Relaxed crystal structures

BSe2 (P21), no spin, relaxed in r2SCAN+rVV10:
{"group": "P2_1", "cell": {"a": 4.157, "b": 11.124, "c": 7.224, "beta": 118.04}, "sites": [["B", "2a", -0.0584, 0.1658, 0.9698], ["B", "2a", 0.046, 0.9324, 0.1867], ["Se", "2a", -0.0202, -0.005, 0.922], ["Se", "2a", -0.0473, 0.2218, 0.2241], ["Se", "2a", 0.0384, 0.0359, 0.3983], ["Se", "2a", -0.1243, 0.2637, 0.7297]]}
